Relaxed structures: R32 Ni3Se2(01-12) on P6322 SrTa4O11(10-12)

4 cells of Ni3Se2(01-12) on 1 of SrTa4O11(10-12), with [2-1-10] along [1-210]; the film is strained by +4.8% and −2.1% in the plane and −0.7% along its normal. The learned potential PET-MAD placed the film on the substrate, for up to three pairs of terminations. DFT then relaxed up to 6 Å on each side of the interface, with the rest of the substrate held and the rest of the film rigid, and the same atoms of each slab alone.

The interface (48 Ni, 110 O, 32 Se, 10 Sr and 40 Ta atoms), relaxed in r2SCAN+rVV10:
240
Lattice="6.2434 0 0 0 16.4144 0 0 0 48" pbc="T T F"
O 3.864 9.613 6.812
O 3.58 1.838 8.223
O 0.733 11.41 8.2
O 0.611 1.587 8.357
O 3.609 6.906 8.442
Ta 3.953 9.03 8.426
O 2.278 4.043 8.5
O 2.083 14.933 8.653
O 5.861 8.655 8.819
Ta 5.105 0.985 8.857
Sr 0.058 13.535 8.913
O 4.805 15.632 9.064
O 2.187 9.122 9.202
Ta 3.28 5.357 9.323
Ta 2.048 2.199 9.489
Ta 0.67 10.238 9.545
O 4.473 10.561 9.574
O 5.008 4.799 9.807
O 4.048 13.358 10.172
Ta 2.95 14.908 10.226
O 2.447 0.639 10.427
Sr 0.156 6.996 10.417
O 5.133 1.622 10.532
O 0.847 3.15 10.785
O 2.248 5.792 10.831
O 2.233 11.294 10.789
O 6.156 11.804 10.803
O 3.209 3.252 10.962
O 1.429 14.084 11.015
Ta 4.108 11.622 11.155
O 0.549 9.102 11.336
Ta 5.164 3.454 11.352
O 0.023 4.877 12.166
Ta 1.077 12.605 12.284
O 3.678 15.149 12.253
Ta 2.001 4.426 12.374
O 4.603 10.231 12.476
O 3.91 4.752 12.743
O 3.087 12.451 12.729
O 5.609 7.312 12.793
O 5.481 13.072 12.83
O 5.162 2.345 12.868
Sr 3.109 0.87 13.07
Ta 6.234 9.302 13.092
O 0.961 10.96 13.3
O 1.578 2.975 13.553
O 1.582 5.728 13.801
Ta 5.356 5.728 13.801
O 1.539 13.935 13.801
Ta 4.009 13.935 13.801
O 1.578 8.481 14.049
O 0.961 0.496 14.303
Ta 0 2.218 14.479
Sr 3.122 10.425 14.479
O 5.626 4.071 14.805
O 3.891 6.606 14.804
O 5.474 14.813 14.804
O 5.283 9.186 14.854
O 3.122 15.444 14.876
O 4.665 1.2 15.107
Ta 2.004 7.003 15.257
O 3.739 12.722 15.312
Ta 1.117 15.21 15.257
O 0 6.594 15.439
O 3.122 8.424 16.232
O 0.617 2.296 16.359
Ta 5.126 8.015 16.413
Ta 4.239 16.222 16.413
O 1.544 13.818 16.563
O 2.161 5.832 16.817
O 0 15.989 16.795
O 2.352 0.205 16.866
O 0.77 8.412 16.866
O 2.504 10.947 16.865
Sr 0 4.593 17.191
Ta 3.122 12.8 17.191
O 4.082 14.522 17.368
O 4.7 6.537 17.621
Ta 0.887 1.083 17.869
O 4.661 1.083 17.869
Ta 2.235 9.29 17.869
O 4.704 9.29 17.869
O 4.7 12.043 18.117
O 4.082 4.058 18.37
Ta 3.122 5.78 18.547
Sr 0 13.988 18.547
O 2.352 1.961 18.872
O 0 2.592 18.943
O 2.504 7.633 18.873
O 0.77 10.168 18.872
O 2.161 12.748 18.921
O 1.544 4.763 19.175
Ta 4.239 2.358 19.325
Ta 5.126 10.565 19.325
O 0.617 16.284 19.379
O 3.122 10.156 19.506
O 0 11.986 20.299
O 3.739 5.859 20.426
Ta 1.117 3.37 20.481
Ta 2.004 11.577 20.481
O 4.665 0.965 20.631
O 3.122 3.136 20.862
O 5.474 3.767 20.934
O 5.283 9.395 20.884
O 3.891 11.974 20.934
O 5.626 14.51 20.933
Sr 3.122 8.155 21.259
Ta 0 16.362 21.259
O 0.961 1.67 21.435
O 1.578 10.099 21.689
O 1.539 4.645 21.937
Ta 4.009 4.645 21.937
O 1.582 12.852 21.937
Ta 5.356 12.852 21.937
O 1.578 15.606 22.185
O 0.895 7.581 22.309
Ta 0.007 9.289 22.591
Sr 3.115 1.243 22.662
O 5.593 11.224 22.935
O 5.454 5.547 22.977
O 3.107 6.156 22.963
O 3.926 13.803 22.977
O 5.285 16.358 23.012
O 4.624 8.365 23.325
O 3.692 3.449 23.425
Ta 1.104 5.969 23.413
Ta 2.006 14.199 23.399
O 0.054 13.678 23.578
O 0.677 9.446 24.335
Ta 5.222 15.132 24.448
Ta 4.183 6.875 24.521
O 3.18 15.381 24.587
O 1.501 4.514 24.681
O 2.243 7.281 24.804
O 6.177 6.809 24.934
O 2.251 12.783 24.964
O 0.874 15.435 24.966
O 2.6 1.571 25.167
Sr 0.172 11.56 25.229
Ta 3.03 3.577 25.469
O 4.129 5.166 25.496
O 4.986 13.565 25.786
O 4.855 16.355 25.922
Ta 0.914 8.285 26.026
Ta 2.314 0.035 26.259
O 4.885 2.753 26.349
O 4.263 7.8 26.273
O 2.289 9.564 26.427
Ta 3.33 13.117 26.448
Sr 0.122 4.916 26.733
O 5.859 9.732 26.755
O 0.778 0.661 27.129
O 2.202 3.666 27.059
Ta 4.007 9.418 27.246
O 2.577 14.623 27.221
Ta 5.154 1.205 27.282
O 3.724 11.526 27.303
O 1.042 7.106 27.381
O 3.375 0.749 27.773
O 3.808 8.98 28.99
Se 5.947 15.098 29.419
Se 6.009 2.807 29.465
Se 5.968 6.803 29.618
Se 6.187 11 29.566
Ni 5.32 0.745 30.145
Ni 5.236 8.907 30.223
Ni 5.439 13.047 30.24
Ni 5.286 4.795 30.326
Ni 1.095 3.641 31.139
Ni 1.059 7.778 31.13
Ni 1.073 15.972 31.055
Ni 1.171 11.914 31.183
Ni 5.03 15.082 31.619
Ni 5.041 2.718 31.677
Ni 5.007 6.825 31.733
Ni 5.076 10.996 31.651
Se 2.759 15.001 32.23
Se 2.778 2.656 32.262
Se 2.742 6.779 32.275
Se 2.818 10.886 32.289
Se 5.85 0.695 32.493
Se 5.854 8.947 32.486
Se 5.862 13.067 32.512
Se 5.846 4.79 32.554
Ni 1.932 0.645 33.104
Ni 1.943 4.751 33.129
Ni 1.954 8.876 33.122
Ni 1.972 13.005 33.148
Ni 4.267 11.958 33.844
Ni 4.238 16.039 33.828
Ni 4.235 3.711 33.852
Ni 4.247 7.852 33.857
Ni 1.957 2.719 34.554
Ni 1.957 6.828 34.561
Ni 1.966 10.941 34.557
Ni 1.963 15.047 34.564
Se 5.896 2.69 35.239
Se 5.896 6.793 35.239
Se 5.896 10.897 35.239
Se 5.896 15 35.239
Se 2.775 0.685 35.358
Se 2.775 4.788 35.358
Se 2.775 8.892 35.358
Se 2.775 12.996 35.358
Ni 5.087 0.66 36.048
Ni 5.087 4.763 36.048
Ni 5.087 8.867 36.048
Ni 5.087 12.971 36.048
Ni 1.14 3.734 36.759
Ni 1.14 7.838 36.759
Ni 1.14 11.941 36.759
Ni 1.14 16.045 36.759
Ni 5.082 2.726 37.492
Ni 5.082 6.83 37.492
Ni 5.082 10.933 37.492
Ni 5.082 15.037 37.492
Se 2.762 2.647 38.098
Se 2.762 6.751 38.098
Se 2.762 10.855 38.098
Se 2.762 14.958 38.098
Se 5.922 0.707 38.326
Se 5.922 4.81 38.326
Se 5.922 8.914 38.326
Se 5.922 13.017 38.326
Ni 1.898 0.594 38.951
Ni 1.898 4.698 38.951
Ni 1.898 8.802 38.951
Ni 1.898 12.905 38.951
Ni 4.204 3.934 39.465
Ni 4.204 8.037 39.465
Ni 4.204 12.141 39.465
Ni 4.204 16.244 39.465
Ni 2.351 2.573 40.333
Ni 2.351 6.676 40.333
Ni 2.351 10.78 40.333
Ni 2.351 14.884 40.333
Se 2.831 0.527 41.183
Se 2.831 4.631 41.183
Se 2.831 8.734 41.183
Se 2.831 12.838 41.183

The strained slab of R32 Ni3Se2(01-12) alone (48 Ni and 32 Se atoms), relaxed in r2SCAN+rVV10:
80
Lattice="6.2434 0 0 0 16.4144 0 0 0 25.6" pbc="T T F"
Se 4.711 2.691 6.966
Se 4.711 6.795 6.966
Se 4.711 10.899 6.966
Se 4.711 15.002 6.966
Ni 4.136 0.637 7.762
Ni 4.136 4.741 7.762
Ni 4.136 8.844 7.762
Ni 4.136 12.948 7.762
Ni 6.072 1.887 8.621
Ni 6.072 5.99 8.621
Ni 6.072 10.094 8.621
Ni 6.072 14.198 8.621
Ni 3.779 2.735 9.16
Ni 3.779 6.838 9.16
Ni 3.779 10.942 9.16
Ni 3.779 15.046 9.16
Se 1.516 2.841 9.768
Se 1.516 6.944 9.768
Se 1.516 11.048 9.768
Se 1.516 15.152 9.768
Se 4.589 0.679 10.015
Se 4.589 4.782 10.015
Se 4.589 8.886 10.015
Se 4.589 12.99 10.015
Ni 0.682 0.753 10.621
Ni 0.682 4.857 10.621
Ni 0.682 8.96 10.621
Ni 0.682 13.064 10.621
Ni 2.983 1.771 11.344
Ni 2.983 5.875 11.344
Ni 2.983 9.978 11.344
Ni 2.983 14.082 11.344
Ni 0.694 2.788 12.058
Ni 0.694 6.892 12.058
Ni 0.694 10.995 12.058
Ni 0.694 15.099 12.058
Se 4.629 2.825 12.738
Se 4.629 6.929 12.738
Se 4.629 11.032 12.738
Se 4.629 15.136 12.738
Se 1.508 0.726 12.856
Se 1.508 4.83 12.856
Se 1.508 8.933 12.856
Se 1.508 13.037 12.856
Ni 3.82 0.751 13.547
Ni 3.82 4.855 13.547
Ni 3.82 8.958 13.547
Ni 3.82 13.062 13.547
Ni 6.116 1.781 14.258
Ni 6.116 5.884 14.258
Ni 6.116 9.988 14.258
Ni 6.116 14.091 14.258
Ni 3.815 2.789 14.991
Ni 3.815 6.892 14.991
Ni 3.815 10.996 14.991
Ni 3.815 15.1 14.991
Se 1.495 2.867 15.597
Se 1.495 6.971 15.597
Se 1.495 11.074 15.597
Se 1.495 15.178 15.597
Se 4.655 0.705 15.825
Se 4.655 4.808 15.825
Se 4.655 8.912 15.825
Se 4.655 13.015 15.825
Ni 0.631 0.817 16.45
Ni 0.631 4.92 16.45
Ni 0.631 9.024 16.45
Ni 0.631 13.128 16.45
Ni 2.937 1.581 16.964
Ni 2.937 5.685 16.964
Ni 2.937 9.788 16.964
Ni 2.937 13.892 16.964
Ni 1.084 2.942 17.832
Ni 1.084 7.045 17.832
Ni 1.084 11.149 17.832
Ni 1.084 15.253 17.832
Se 1.564 0.884 18.682
Se 1.564 4.987 18.682
Se 1.564 9.091 18.682
Se 1.564 13.195 18.682

The interface (48 Ni, 110 O, 32 Se, 10 Sr and 40 Ta atoms), relaxed in r2SCAN+rVV10:
240
Lattice="6.2434 0 0 0 16.4144 0 0 0 46.08" pbc="T T F"
O 3.482 1.714 6.745
O 1.026 11.884 6.8
O 2.349 9.581 6.908
O 5.71 9.684 6.922
O 0.555 1.554 6.976
O 1.609 6.616 7.007
O 2.356 3.906 7.206
O 2.034 14.909 7.217
Ta 5.022 1.003 7.441
Ta 4.047 9.014 7.402
O 4.24 7.158 7.491
Sr 6.183 13.763 7.625
Ta 2.902 5.622 7.739
O 4.693 15.639 7.74
Ta 0.978 10.565 7.974
Ta 1.986 2.207 8.107
O 4.737 4.763 8.437
O 3.967 13.288 8.766
Ta 2.901 14.948 8.777
Sr 0.042 6.831 8.931
O 2.402 0.547 9.019
O 4.026 9.75 9.024
O 5.01 1.682 9.086
O 5.996 11.711 9.175
O 0.756 3.154 9.316
O 2.2 11.392 9.356
O 2.201 5.761 9.458
O 1.383 14.052 9.599
O 0.549 9.144 9.699
O 3.091 3.079 9.76
Ta 5.052 3.549 9.863
Ta 4.128 11.635 9.857
O 0.003 4.901 10.724
O 3.662 15.1 10.828
Ta 1.977 4.393 10.922
Ta 1.064 12.634 10.911
O 4.727 10.386 11.236
O 3.905 4.783 11.305
O 5.607 7.359 11.322
O 3.093 12.424 11.33
O 5.456 13.042 11.287
O 5.216 2.353 11.433
Sr 3.141 0.949 11.57
Ta 0.026 9.227 11.569
O 0.961 10.96 11.851
O 1.578 2.975 12.104
O 1.582 5.728 12.352
Ta 5.356 5.728 12.352
O 1.539 13.935 12.352
Ta 4.009 13.935 12.352
O 1.578 8.481 12.6
O 0.961 0.496 12.854
Ta 0 2.218 13.03
Sr 3.122 10.425 13.03
O 5.626 4.071 13.356
O 3.891 6.606 13.355
O 5.283 9.186 13.405
O 5.474 14.813 13.355
O 3.122 15.444 13.427
O 4.665 1.2 13.658
Ta 2.004 7.003 13.808
Ta 1.117 15.21 13.808
O 3.739 12.722 13.863
O 0 6.594 13.99
O 3.122 8.424 14.783
O 0.617 2.296 14.91
Ta 5.126 8.015 14.964
Ta 4.239 16.222 14.964
O 1.544 13.818 15.114
O 0 15.989 15.346
O 2.352 0.205 15.417
O 2.161 5.832 15.368
O 0.77 8.412 15.417
O 2.504 10.947 15.416
Sr 0 4.593 15.742
Ta 3.122 12.8 15.742
O 4.082 14.522 15.919
O 4.7 6.537 16.172
Ta 0.887 1.083 16.42
O 4.661 1.083 16.42
Ta 2.235 9.29 16.42
O 4.704 9.29 16.42
O 4.7 12.043 16.668
O 4.082 4.058 16.921
Ta 3.122 5.78 17.098
Sr 0 13.988 17.098
O 2.352 1.961 17.423
O 2.504 7.633 17.424
O 0.77 10.168 17.423
O 0 2.592 17.494
O 2.161 12.748 17.473
O 1.544 4.763 17.726
Ta 4.239 2.358 17.876
Ta 5.126 10.565 17.876
O 0.617 16.284 17.93
O 3.122 10.156 18.057
O 0 11.986 18.85
Ta 1.117 3.37 19.032
O 3.739 5.859 18.977
Ta 2.004 11.577 19.032
O 4.665 0.965 19.182
O 3.122 3.136 19.413
O 5.283 9.395 19.435
O 5.474 3.767 19.485
O 3.891 11.974 19.485
O 5.626 14.51 19.484
Sr 3.122 8.155 19.81
Ta 0 16.362 19.81
O 0.961 1.67 19.986
O 1.578 10.099 20.24
O 1.539 4.645 20.488
Ta 4.009 4.645 20.488
O 1.582 12.852 20.488
Ta 5.356 12.852 20.488
O 1.578 15.606 20.736
O 0.942 7.611 20.911
Sr 3.111 1.236 21.233
Ta 0.023 9.319 21.19
O 5.457 5.577 21.494
O 3.107 6.174 21.514
O 5.625 11.232 21.482
O 5.26 16.32 21.526
O 3.9 13.736 21.596
O 4.651 8.361 21.797
Ta 1.114 5.972 21.942
O 3.711 3.476 21.983
Ta 1.968 14.175 21.955
O 0.005 13.719 22.133
Ta 4.227 6.894 23.022
O 0.655 9.44 22.981
Ta 5.046 15.097 22.978
O 3.072 15.53 22.955
O 1.506 4.521 23.225
O 0.009 6.729 23.452
O 2.361 7.318 23.497
O 0.723 15.59 23.547
O 2.049 12.988 23.646
O 2.497 1.685 23.735
Sr 0.023 11.632 23.817
Ta 3.037 3.646 24.012
O 4.135 5.261 24.076
O 4.717 0.05 24.324
O 4.703 8.141 24.538
O 4.878 13.731 24.465
Ta 2.02 0.091 24.695
O 4.908 2.833 24.656
Ta 0.857 8.207 24.691
O 3.962 11.241 24.756
Ta 3.206 13.134 25.162
Sr 0.126 4.853 25.254
O 2.435 9.072 25.517
O 6.188 9.804 25.532
O 2.571 14.896 25.535
Ta 5.006 1.289 25.63
Ta 4.209 9.602 25.63
O 2.304 3.774 25.658
O 0.609 0.76 25.792
O 0.709 7.011 26.033
O 3.285 0.893 26.358
O 2.78 12.594 26.872
Se 4.459 6.864 27.585
Se 4.875 15.053 27.681
Se 5.025 2.966 27.826
Se 5.044 11.012 27.835
Ni 4.083 0.772 28.183
Ni 4.161 8.946 28.309
Ni 3.949 12.987 28.306
Ni 3.937 4.838 28.434
Ni 5.944 6.087 29.207
Ni 6.126 1.79 29.336
Ni 6.039 14.106 29.303
Ni 6.177 9.899 29.368
Ni 3.706 15.093 29.722
Ni 3.763 2.778 29.83
Ni 3.686 6.926 29.803
Ni 3.8 10.932 29.835
Se 1.435 6.954 30.398
Se 1.469 15.142 30.407
Se 1.513 2.85 30.455
Se 1.524 11.026 30.453
Se 4.534 0.683 30.559
Se 4.545 12.994 30.617
Se 4.548 4.863 30.666
Se 4.555 8.883 30.708
Ni 0.638 4.888 31.238
Ni 0.679 0.719 31.306
Ni 0.665 13.038 31.279
Ni 0.658 8.912 31.357
Ni 2.976 1.778 32
Ni 2.939 5.907 31.999
Ni 2.968 9.997 32.018
Ni 2.962 14.094 31.969
Ni 0.669 2.794 32.705
Ni 0.673 6.871 32.736
Ni 0.677 10.996 32.724
Ni 0.68 15.084 32.722
Se 4.614 2.824 33.397
Se 4.614 6.928 33.397
Se 4.614 11.031 33.397
Se 4.614 15.135 33.397
Se 1.493 0.725 33.515
Se 1.493 4.829 33.515
Se 1.493 8.932 33.515
Se 1.493 13.036 33.515
Ni 3.805 0.75 34.206
Ni 3.805 4.854 34.206
Ni 3.805 8.958 34.206
Ni 3.805 13.061 34.206
Ni 6.101 1.78 34.917
Ni 6.101 5.883 34.917
Ni 6.101 9.987 34.917
Ni 6.101 14.091 34.917
Ni 3.8 2.788 35.65
Ni 3.8 6.892 35.65
Ni 3.8 10.995 35.65
Ni 3.8 15.099 35.65
Se 1.48 2.866 36.255
Se 1.48 6.97 36.255
Se 1.48 11.073 36.255
Se 1.48 15.177 36.255
Se 4.64 0.704 36.483
Se 4.64 4.807 36.483
Se 4.64 8.911 36.483
Se 4.64 13.015 36.483
Ni 0.616 0.816 37.109
Ni 0.616 4.92 37.109
Ni 0.616 9.023 37.109
Ni 0.616 13.127 37.109
Ni 2.922 1.58 37.622
Ni 2.922 5.684 37.622
Ni 2.922 9.787 37.622
Ni 2.922 13.891 37.622
Ni 1.069 2.941 38.491
Ni 1.069 7.045 38.491
Ni 1.069 11.148 38.491
Ni 1.069 15.252 38.491
Se 1.549 0.883 39.34
Se 1.549 4.987 39.34
Se 1.549 9.09 39.34
Se 1.549 13.194 39.34
